Relaxed structures: P-3m1 CaCd2As2(0001) on Fm-3m PbS(111)

2 cells of CaCd2As2(0001) on 2 of PbS(111), with [11-20] along [10-1]; the film is strained by −4.4% and −4.4% in the plane and +3.3% along its normal. The learned potential PET-MAD placed the film on the substrate, for up to three pairs of terminations. DFT then relaxed up to 6 Å on each side of the interface, with the rest of the substrate held and the rest of the film rigid, and the same atoms of each slab alone.

The interface (16 As, 8 Ca, 16 Cd, 14 Pb and 14 S atoms), relaxed in r2SCAN+rVV10:
68
Lattice="4.2033 0 0 0 7.2804 0 0 0 67.2" pbc="T T F"
Pb 2.106 6.238 7.347
S 0.001 5.035 8.658
S 2.097 1.086 8.866
Pb 4.2 0.047 10.499
Pb 2.106 3.638 10.504
S 0.001 2.513 12.172
S 2.101 5.988 12.268
Pb 2.102 1.213 13.951
Pb 0 4.854 13.951
S 0 0 15.667
S 2.102 3.64 15.667
Pb 0 2.427 17.383
Pb 2.102 6.067 17.383
S 2.102 1.213 19.099
S 0 4.854 19.099
Pb 0 0 20.815
Pb 2.102 3.64 20.815
S 0 2.427 22.531
S 2.102 6.067 22.531
Pb 2.102 1.213 24.247
Pb 0 4.854 24.247
S 4.203 7.271 25.945
S 2.101 3.653 25.975
Pb 2.101 6.109 27.647
Pb 0 2.379 27.72
S 4.202 4.881 29.325
S 2.101 1.207 29.445
Pb 2.101 3.68 30.718
Cd 2.098 0.849 32.057
Cd 4.2 4.735 32.83
As 4.199 2.166 33.164
As 2.098 5.992 33.512
Ca 2.098 3.397 35.123
Ca 4.199 7.186 35.202
As 2.098 1.055 36.92
As 4.199 4.687 36.876
Cd 4.199 2.261 37.903
Cd 2.098 5.902 37.903
Cd 2.099 1.048 39.795
Cd 4.201 4.688 39.795
As 4.2 2.261 40.812
As 2.098 5.901 40.812
Ca 2.098 3.474 42.543
Ca 4.2 7.114 42.543
As 2.099 1.048 44.277
As 4.201 4.688 44.277
Cd 4.199 2.261 45.293
Cd 2.098 5.902 45.293
Cd 2.099 1.048 47.185
Cd 4.201 4.688 47.185
As 4.2 2.261 48.203
As 2.098 5.901 48.203
Ca 2.098 3.474 49.934
Ca 4.2 7.114 49.934
As 2.099 1.048 51.668
As 4.201 4.688 51.668
Cd 4.199 2.261 52.684
Cd 2.098 5.902 52.684
Cd 2.099 1.048 54.576
Cd 4.201 4.688 54.576
As 4.199 2.261 55.568
As 2.097 5.901 55.568
Ca 2.099 3.476 57.3
Ca 4.201 7.117 57.3
As 2.098 1.047 59.133
As 4.2 4.687 59.133
Cd 4.2 2.26 59.874
Cd 2.099 5.901 59.874

The strained slab of P-3m1 CaCd2As2(0001) alone (16 As, 8 Ca and 16 Cd atoms), relaxed in r2SCAN+rVV10:
40
Lattice="4.2033 0 0 0 7.2804 0 0 0 40.32" pbc="T T F"
Cd 2.096 1.044 6.51
Cd 4.199 4.684 6.512
As 4.198 2.254 7.269
As 2.098 5.894 7.27
Ca 2.096 3.471 9.087
Ca 4.199 7.112 9.088
As 2.098 1.048 10.82
As 4.199 4.688 10.82
Cd 4.199 2.258 11.822
Cd 2.098 5.898 11.822
Cd 2.099 1.044 13.714
Cd 4.201 4.684 13.714
As 4.2 2.257 14.731
As 2.098 5.898 14.731
Ca 2.098 3.471 16.462
Ca 4.2 7.111 16.462
As 2.099 1.044 18.196
As 4.201 4.684 18.196
Cd 4.199 2.258 19.213
Cd 2.098 5.898 19.213
Cd 2.099 1.044 21.105
Cd 4.201 4.684 21.105
As 4.2 2.257 22.122
As 2.098 5.898 22.122
Ca 2.098 3.471 23.853
Ca 4.2 7.111 23.853
As 2.099 1.044 25.587
As 4.201 4.684 25.587
Cd 4.199 2.258 26.603
Cd 2.098 5.898 26.603
Cd 2.099 1.044 28.496
Cd 4.201 4.684 28.496
As 4.199 2.257 29.488
As 2.097 5.898 29.488
Ca 2.099 3.473 31.219
Ca 4.201 7.113 31.219
As 2.098 1.043 33.052
As 4.2 4.683 33.052
Cd 4.2 2.256 33.794
Cd 2.099 5.897 33.794
